Relaxed structures from a DFT study of the Ga vacancy at the Ga core of the 30° Shockley partial in GaAs (F-43m)

They can include metastable forms and reference structures, such as a clean host or a free molecule. Learned potentials proposed many of the starting structures, and made any amorphous part.

The defect in the dipole's cell (As288Ga287, charge -3), relaxed in r2SCAN:
575
Lattice="21.4436 -19.6645 0.9696 20.3312 19.6645 -0.8532 0 0 16.0337" pbc="T T T"
As 12.495 9.413 -0.355
Ga 28.722 10.216 -0.291
As 17.202 6.131 -0.18
As 24.16 6.11 -0.153
Ga 26.472 6.925 -0.209
As 19.493 9.392 -0.163
As 26.425 9.385 -0.213
Ga 14.832 10.221 -0.229
Ga 21.812 10.203 -0.159
As 14.854 12.679 -0.202
Ga 24.116 13.477 -0.153
As 21.927 2.845 -0.067
Ga 24.253 3.644 -0.095
Ga 17.27 3.679 -0.113
Ga 19.528 6.935 -0.149
As 21.807 12.661 -0.124
Ga 17.184 13.491 -0.132
As 24.137 15.934 -0.079
As 17.248 15.946 -0.049
Ga 19.576 16.778 -0.022
As 12.97 -0.454 0.143
Ga 15.218 0.414 0.056
Ga 22.043 0.387 0.052
Ga 12.987 -2.916 0.288
Ga 26.869 -2.705 0.257
As 29.296 -6.914 0.409
As 31.616 -3.557 0.416
Ga 10.727 -6.307 0.468
Ga 31.621 -6.017 0.505
As 10.756 -3.895 0.475
As 8.391 -7.009 0.593
Ga 6.099 -2.897 0.718
Ga 33.961 -2.809 0.864
As 6.139 -0.421 0.858
Ga 3.901 0.449 0.963
As 41.22 -0.422 1.095
Ga 38.922 0.406 1.151
As 4.216 2.892 1.2
As 34.115 -0.365 1.265
Ga 6.578 3.698 1.265
As 6.635 6.154 1.368
Ga 34.434 3.718 1.49
As 34.507 6.17 1.525
As 32.148 2.95 1.634
Ga 8.981 6.946 1.558
Ga 29.897 6.97 1.648
Ga 11.33 10.27 1.623
As 11.428 2.814 1.685
Ga 27.741 3.619 1.713
As 13.692 6.133 1.725
As 29.888 9.422 1.687
As 9.582 -0.618 1.765
As 29.911 -0.433 1.762
Ga 13.748 3.677 1.801
As 27.62 6.103 1.779
Ga 16.024 6.946 1.809
Ga 23.008 6.924 1.848
As 16.004 9.402 1.788
As 22.965 9.384 1.841
Ga 18.331 10.212 1.839
Ga 25.275 10.197 1.8
As 25.262 12.653 1.832
Ga 25.559 0.35 1.926
As 25.408 2.832 1.906
As 18.439 2.855 1.915
Ga 20.762 3.66 1.921
As 20.688 6.117 1.863
As 18.341 12.669 1.874
Ga 20.66 13.487 1.891
As 20.71 15.944 1.973
Ga 23.024 16.777 1.955
As 16.279 -0.415 2.117
As 23.225 -0.416 2.06
Ga 11.766 0.4 2.076
Ga 18.583 0.405 2.074
As 18.72 -16.792 2.2
Ga 21.027 -15.957 2.171
As 21.098 -13.501 2.247
As 21.044 -3.685 2.194
Ga 16.41 -2.869 2.218
Ga 23.363 -2.862 2.186
Ga 16.473 -12.683 2.305
Ga 23.417 -12.677 2.259
As 16.492 -10.228 2.331
As 23.446 -10.223 2.288
Ga 18.799 -9.409 2.288
Ga 25.771 -9.395 2.333
As 18.784 -6.955 2.274
As 25.771 -6.946 2.307
Ga 21.098 -6.135 2.257
As 14.115 -3.704 2.307
As 28.074 -3.656 2.277
Ga 32.024 0.583 2.334
Ga 14.151 -6.161 2.351
Ga 28.095 -6.09 2.382
Ga 9.556 -3.008 2.407
Ga 30.394 -2.709 2.376
As 30.449 -10.246 2.486
Ga 11.868 -9.451 2.46
As 11.858 -7.002 2.493
As 32.791 -6.927 2.542
Ga 7.234 -6.202 2.611
As 7.25 -3.754 2.667
Ga 7.494 0.421 2.745
Ga 35.13 -6.14 2.761
As 35.186 -3.687 2.842
Ga 37.534 -2.888 2.934
As 2.833 -0.421 2.972
Ga 0.545 0.422 3.03
As 37.768 -0.433 3.134
Ga 35.467 0.36 3.215
As 7.795 2.835 3.257
As 35.595 2.85 3.443
Ga 33.358 6.968 3.549
Ga 10.17 3.596 3.61
As 10.164 6.08 3.596
Ga 31.055 3.802 3.652
As 31.037 6.233 3.661
Ga 12.496 6.938 3.704
As 12.496 9.409 3.655
Ga 28.735 10.214 3.709
As 28.822 2.81 3.79
As 14.93 2.855 3.85
As 17.195 6.124 3.83
Ga 26.478 6.929 3.779
As 19.494 9.39 3.845
As 26.431 9.391 3.793
Ga 14.83 10.224 3.78
Ga 21.814 10.205 3.849
As 14.848 12.684 3.808
Ga 28.961 0.29 3.886
As 21.93 2.85 3.937
Ga 24.25 3.648 3.885
Ga 17.263 3.668 3.899
As 24.166 6.113 3.851
Ga 19.523 6.932 3.859
As 21.819 12.665 3.883
Ga 17.178 13.49 3.881
Ga 24.131 13.487 3.854
As 24.181 15.949 3.927
As 26.628 -0.42 4.047
Ga 22.072 0.395 4.046
As 17.234 15.946 3.969
Ga 19.558 16.776 3.991
As 19.768 -0.417 4.072
Ga 15.061 0.41 4.091
As 22.179 -16.78 4.167
Ga 17.553 -15.973 4.22
Ga 24.505 -15.945 4.181
As 17.577 -3.691 4.22
As 24.537 -3.686 4.22
Ga 19.883 -2.869 4.187
Ga 26.867 -2.853 4.238
As 12.733 -0.433 4.2
As 17.627 -13.51 4.292
As 24.58 -13.491 4.266
Ga 19.934 -12.685 4.26
Ga 26.912 -12.671 4.332
As 19.958 -10.228 4.29
Ga 15.337 -9.42 4.347
Ga 22.275 -9.405 4.288
As 15.323 -6.968 4.339
As 22.264 -6.953 4.271
Ga 17.627 -6.144 4.279
Ga 24.588 -6.131 4.294
Ga 12.94 -2.884 4.3
As 13.041 -10.253 4.432
As 26.95 -10.214 4.352
As 29.302 -6.923 4.413
As 31.677 -3.599 4.424
Ga 29.286 -9.387 4.464
Ga 10.668 -6.146 4.484
Ga 31.639 -6.061 4.52
As 10.636 -3.662 4.499
As 8.382 -6.996 4.6
Ga 6.169 -2.899 4.72
As 6.416 -0.434 4.816
Ga 32.225 0.633 4.819
Ga 34.035 -2.855 4.865
Ga 4.089 0.422 4.934
As 41.149 -0.422 5.12
Ga 38.854 0.411 5.186
As 4.246 2.879 5.198
As 34.364 -0.437 5.254
Ga 6.593 3.687 5.259
As 6.645 6.147 5.365
Ga 34.487 3.737 5.471
As 34.522 6.184 5.535
As 32.211 2.962 5.616
Ga 8.986 6.942 5.561
Ga 11.334 10.259 5.636
As 11.385 2.79 5.716
As 13.68 6.115 5.739
Ga 29.899 6.984 5.691
As 29.885 9.43 5.705
Ga 27.694 3.643 5.786
Ga 13.727 3.652 5.819
As 27.617 6.115 5.784
Ga 16.016 6.935 5.818
As 16.001 9.394 5.794
As 22.964 9.381 5.849
Ga 18.33 10.206 5.846
Ga 25.274 10.19 5.807
As 25.257 12.646 5.847
As 30.234 -0.359 5.949
As 25.383 2.844 5.914
As 18.446 2.855 5.922
Ga 20.766 3.661 5.929
As 20.689 6.118 5.871
Ga 23.008 6.922 5.853
As 18.345 12.664 5.878
Ga 20.664 13.486 5.894
Ga 23.031 16.784 5.948
Ga 18.601 0.404 6.049
Ga 25.51 0.385 6.043
As 20.718 15.944 5.971
As 16.304 -0.42 6.066
As 23.202 -0.421 6.084
As 18.705 -16.788 6.21
Ga 21.018 -15.955 6.181
As 21.044 -3.684 6.209
Ga 16.412 -2.873 6.212
Ga 23.364 -2.87 6.205
As 21.094 -13.498 6.257
Ga 16.487 -12.674 6.312
Ga 23.413 -12.669 6.269
As 16.497 -10.221 6.345
As 23.447 -10.215 6.297
Ga 18.803 -9.405 6.3
Ga 25.776 -9.392 6.344
As 18.785 -6.952 6.288
As 25.778 -6.939 6.316
Ga 14.156 -6.165 6.345
Ga 21.099 -6.135 6.27
As 14.117 -3.71 6.286
As 28.083 -3.651 6.293
Ga 30.418 -2.776 6.331
Ga 11.625 0.388 6.273
Ga 11.869 -9.455 6.435
As 11.861 -7.008 6.434
Ga 28.112 -6.103 6.389
As 30.452 -10.251 6.495
As 32.794 -6.939 6.563
Ga 7.227 -6.216 6.63
Ga 9.522 -3.006 6.624
As 7.224 -3.773 6.713
Ga 35.132 -6.145 6.782
As 35.183 -3.69 6.885
As 2.87 -0.412 6.909
Ga 7.35 0.441 6.947
Ga 37.526 -2.879 6.957
Ga 0.577 0.424 6.983
As 37.708 -0.419 7.189
As 9.515 -0.611 7.255
Ga 35.401 0.431 7.309
As 7.756 2.861 7.287
As 35.59 2.894 7.467
Ga 10.148 3.612 7.633
As 10.155 6.089 7.61
Ga 33.359 6.981 7.561
Ga 31.083 3.71 7.659
As 31.06 6.172 7.668
Ga 12.493 6.937 7.714
As 12.498 9.406 7.667
Ga 28.723 10.212 7.724
As 28.81 2.874 7.829
As 17.201 6.131 7.837
Ga 26.47 6.916 7.801
As 26.427 9.377 7.801
Ga 14.834 10.217 7.788
As 14.859 12.674 7.816
Ga 29.021 0.426 7.923
As 14.952 2.853 7.856
Ga 17.27 3.679 7.904
Ga 24.243 3.65 7.922
As 24.158 6.11 7.863
Ga 19.527 6.936 7.868
As 19.493 9.392 7.854
Ga 21.812 10.202 7.857
As 21.807 12.661 7.893
Ga 17.189 13.488 7.885
Ga 24.115 13.479 7.862
As 24.136 15.936 7.938
As 21.925 2.846 7.951
As 17.255 15.944 7.97
Ga 19.581 16.778 7.995
As 19.734 -0.414 8.091
As 26.707 -0.405 8.052
Ga 15.217 0.414 8.074
Ga 22.049 0.392 8.077
As 22.187 -16.78 8.165
Ga 17.563 -15.965 8.238
Ga 24.514 -15.948 8.178
As 17.563 -3.684 8.231
As 24.551 -3.675 8.233
Ga 19.873 -2.866 8.2
As 12.968 -0.454 8.16
As 17.63 -13.504 8.304
As 24.583 -13.493 8.266
Ga 19.938 -12.681 8.271
Ga 26.918 -12.682 8.334
As 19.965 -10.224 8.299
Ga 22.281 -9.401 8.299
As 22.273 -6.948 8.281
Ga 17.617 -6.139 8.291
Ga 24.598 -6.126 8.306
Ga 12.986 -2.917 8.305
Ga 26.882 -2.849 8.266
As 13.022 -10.227 8.442
As 26.951 -10.22 8.36
Ga 15.329 -9.416 8.358
As 15.309 -6.961 8.351
As 29.296 -6.926 8.428
As 31.643 -3.582 8.433
Ga 29.286 -9.394 8.473
Ga 10.727 -6.309 8.484
Ga 31.628 -6.056 8.526
As 10.755 -3.896 8.492
As 8.39 -7.013 8.608
Ga 6.099 -2.898 8.734
Ga 33.998 -2.808 8.88
As 6.138 -0.421 8.875
Ga 3.899 0.449 8.98
As 41.228 -0.422 9.109
Ga 38.934 0.409 9.165
As 4.216 2.892 9.218
As 34.166 -0.367 9.271
Ga 6.577 3.697 9.283
As 6.634 6.154 9.387
Ga 34.471 3.733 9.512
As 34.518 6.182 9.547
Ga 8.981 6.944 9.577
Ga 11.331 10.266 9.642
As 11.428 2.813 9.702
As 32.179 2.988 9.679
As 13.693 6.131 9.745
Ga 29.907 6.978 9.688
As 29.888 9.426 9.707
As 9.581 -0.619 9.782
Ga 13.748 3.676 9.819
As 27.621 6.122 9.802
Ga 16.025 6.945 9.827
As 16.005 9.401 9.807
Ga 25.275 10.197 9.814
As 25.262 12.653 9.846
As 25.393 2.848 9.937
As 18.441 2.855 9.932
Ga 20.763 3.661 9.946
Ga 27.702 3.654 9.881
As 20.687 6.118 9.881
Ga 23.006 6.923 9.871
As 22.965 9.383 9.857
Ga 18.332 10.212 9.857
As 18.342 12.669 9.893
Ga 20.661 13.487 9.909
As 30.031 -0.391 10.003
As 20.711 15.945 9.992
Ga 23.024 16.778 9.973
As 16.281 -0.414 10.134
As 23.243 -0.414 10.084
Ga 11.765 0.399 10.094
Ga 18.586 0.405 10.095
Ga 25.566 0.391 10.078
As 18.724 -16.789 10.216
Ga 21.031 -15.955 10.186
As 21.051 -3.679 10.212
Ga 16.411 -2.868 10.236
Ga 23.373 -2.863 10.223
As 21.101 -13.499 10.264
Ga 16.484 -12.675 10.324
Ga 23.419 -12.675 10.276
As 16.497 -10.222 10.349
As 23.448 -10.22 10.306
Ga 18.804 -9.404 10.306
As 18.789 -6.95 10.291
As 25.771 -6.943 10.33
Ga 21.104 -6.131 10.277
As 14.116 -3.704 10.324
As 28.06 -3.66 10.323
Ga 25.774 -9.396 10.352
Ga 14.152 -6.16 10.368
Ga 28.101 -6.108 10.407
Ga 9.555 -3.009 10.424
Ga 30.388 -2.792 10.363
Ga 32.179 0.648 10.399
As 30.449 -10.247 10.509
Ga 11.87 -9.449 10.481
As 11.858 -7.001 10.51
As 32.793 -6.929 10.568
Ga 7.233 -6.203 10.628
As 7.25 -3.755 10.684
Ga 35.134 -6.145 10.777
Ga 7.493 0.42 10.762
As 35.19 -3.692 10.865
Ga 37.54 -2.889 10.952
As 2.831 -0.42 10.99
Ga 0.544 0.423 11.049
As 37.793 -0.436 11.149
Ga 35.501 0.361 11.241
As 7.794 2.835 11.275
As 35.606 2.852 11.469
Ga 10.17 3.596 11.627
As 10.164 6.08 11.615
Ga 33.364 6.974 11.575
Ga 31.071 3.813 11.714
As 31.044 6.242 11.695
Ga 12.496 6.939 11.722
As 12.496 9.41 11.674
Ga 28.736 10.216 11.732
As 17.196 6.124 11.847
Ga 26.473 6.939 11.816
As 26.43 9.398 11.807
Ga 14.829 10.225 11.798
As 14.846 12.685 11.828
As 14.931 2.855 11.867
As 28.829 2.854 11.882
Ga 17.263 3.669 11.917
As 24.166 6.113 11.871
Ga 19.524 6.933 11.879
As 19.495 9.391 11.862
Ga 21.815 10.205 11.866
As 21.819 12.665 11.899
Ga 17.177 13.491 11.899
Ga 24.131 13.486 11.87
As 24.181 15.949 11.944
As 21.932 2.849 11.958
Ga 24.251 3.648 11.955
As 17.232 15.946 11.991
Ga 19.556 16.776 12.01
As 19.778 -0.415 12.088
As 26.667 -0.392 12.138
Ga 15.06 0.41 12.107
Ga 22.087 0.395 12.086
Ga 29.002 0.357 12.131
As 22.178 -16.779 12.185
Ga 17.56 -15.971 12.239
Ga 24.505 -15.944 12.198
As 17.58 -3.688 12.236
Ga 19.886 -2.866 12.209
As 12.732 -0.433 12.216
As 17.631 -13.508 12.311
As 24.58 -13.49 12.284
Ga 19.938 -12.682 12.278
Ga 26.912 -12.669 12.35
As 19.962 -10.224 12.308
Ga 22.279 -9.4 12.308
As 22.27 -6.947 12.291
Ga 17.629 -6.141 12.297
Ga 24.594 -6.121 12.321
As 24.547 -3.673 12.251
Ga 12.94 -2.883 12.317
Ga 26.876 -2.829 12.307
As 26.95 -10.21 12.372
Ga 15.34 -9.417 12.366
As 15.325 -6.965 12.356
As 29.299 -6.911 12.442
As 13.044 -10.248 12.452
Ga 29.285 -9.379 12.484
Ga 10.669 -6.144 12.502
Ga 31.631 -6.032 12.531
As 10.636 -3.661 12.516
As 31.644 -3.562 12.453
As 8.382 -6.994 12.617
Ga 6.169 -2.899 12.737
As 6.415 -0.433 12.833
Ga 34.026 -2.841 12.873
Ga 32.198 0.558 12.875
Ga 4.088 0.422 12.952
As 41.148 -0.422 13.141
Ga 38.853 0.411 13.213
As 4.245 2.88 13.216
As 34.384 -0.432 13.262
Ga 6.593 3.688 13.276
As 6.645 6.148 13.382
Ga 34.47 3.733 13.494
As 32.215 2.93 13.649
As 34.524 6.181 13.558
Ga 8.986 6.946 13.577
Ga 11.329 10.275 13.648
As 11.386 2.79 13.733
Ga 29.896 6.989 13.73
As 29.887 9.435 13.726
Ga 13.728 3.653 13.836
As 13.68 6.116 13.756
As 27.612 6.134 13.806
Ga 16.016 6.937 13.835
As 16.001 9.395 13.811
Ga 25.274 10.192 13.827
As 25.407 2.837 13.946
As 18.446 2.856 13.937
Ga 27.73 3.669 13.942
As 20.69 6.117 13.888
Ga 23.01 6.923 13.878
As 22.964 9.382 13.865
Ga 18.33 10.207 13.863
As 25.257 12.647 13.862
As 18.344 12.664 13.896
Ga 20.663 13.486 13.911
Ga 20.767 3.66 13.952
As 20.717 15.944 13.988
Ga 23.031 16.783 13.965
As 16.304 -0.42 14.08
As 23.23 -0.409 14.109
Ga 18.602 0.405 14.064
As 18.705 -16.788 14.232
Ga 21.018 -15.954 14.2
As 21.047 -3.681 14.226
Ga 16.412 -2.873 14.228
Ga 23.366 -2.855 14.241
As 30.265 -0.168 14.177
Ga 25.568 0.365 14.212
As 21.095 -13.497 14.275
Ga 16.486 -12.674 14.331
Ga 23.414 -12.665 14.287
As 23.45 -10.211 14.315
Ga 18.803 -9.403 14.318
As 18.786 -6.951 14.305
As 25.786 -6.925 14.339
Ga 21.1 -6.131 14.29
As 14.118 -3.708 14.302
As 28.095 -3.601 14.343
Ga 30.402 -2.602 14.338
Ga 11.626 0.388 14.289
As 16.498 -10.221 14.362
Ga 25.778 -9.379 14.363
Ga 14.157 -6.163 14.362
Ga 28.114 -6.053 14.415
As 30.45 -10.246 14.512
Ga 11.87 -9.451 14.456
As 11.863 -7.005 14.451
As 32.785 -6.922 14.577
Ga 7.227 -6.215 14.647
Ga 9.522 -3.006 14.641
As 7.225 -3.771 14.73
Ga 35.123 -6.137 14.798
As 35.166 -3.685 14.901
As 2.869 -0.412 14.928
Ga 37.511 -2.878 14.973
Ga 0.575 0.423 15.004
Ga 7.351 0.442 14.963
As 37.693 -0.418 15.212
As 9.515 -0.611 15.272
Ga 35.377 0.427 15.342
As 7.757 2.861 15.303
As 35.581 2.89 15.488
Ga 10.148 3.613 15.649
As 10.155 6.091 15.625
Ga 33.339 6.971 15.577
Ga 30.951 3.649 15.663
As 31.056 6.135 15.683
Ga 12.492 6.943 15.729
As 28.794 2.597 15.814
As 14.952 2.854 15.873
As 19.728 -0.415 16.104
As 26.972 -0.277 16.107
As 22.186 -16.78 16.184
Ga 24.513 -15.947 16.196
As 17.561 -3.685 16.247
As 24.567 -3.662 16.25
Ga 19.87 -2.866 16.215
Ga 17.553 -15.969 16.258
As 17.627 -13.508 16.322
As 24.584 -13.492 16.283
Ga 19.934 -12.683 16.289
Ga 26.918 -12.678 16.35
As 19.963 -10.227 16.316
Ga 22.278 -9.399 16.316
As 22.274 -6.948 16.297
Ga 17.615 -6.14 16.307
Ga 24.596 -6.107 16.323
As 26.952 -10.217 16.376
Ga 15.325 -9.418 16.375
As 15.308 -6.962 16.368
As 13.02 -10.232 16.459
Ga 29.284 -9.38 16.487
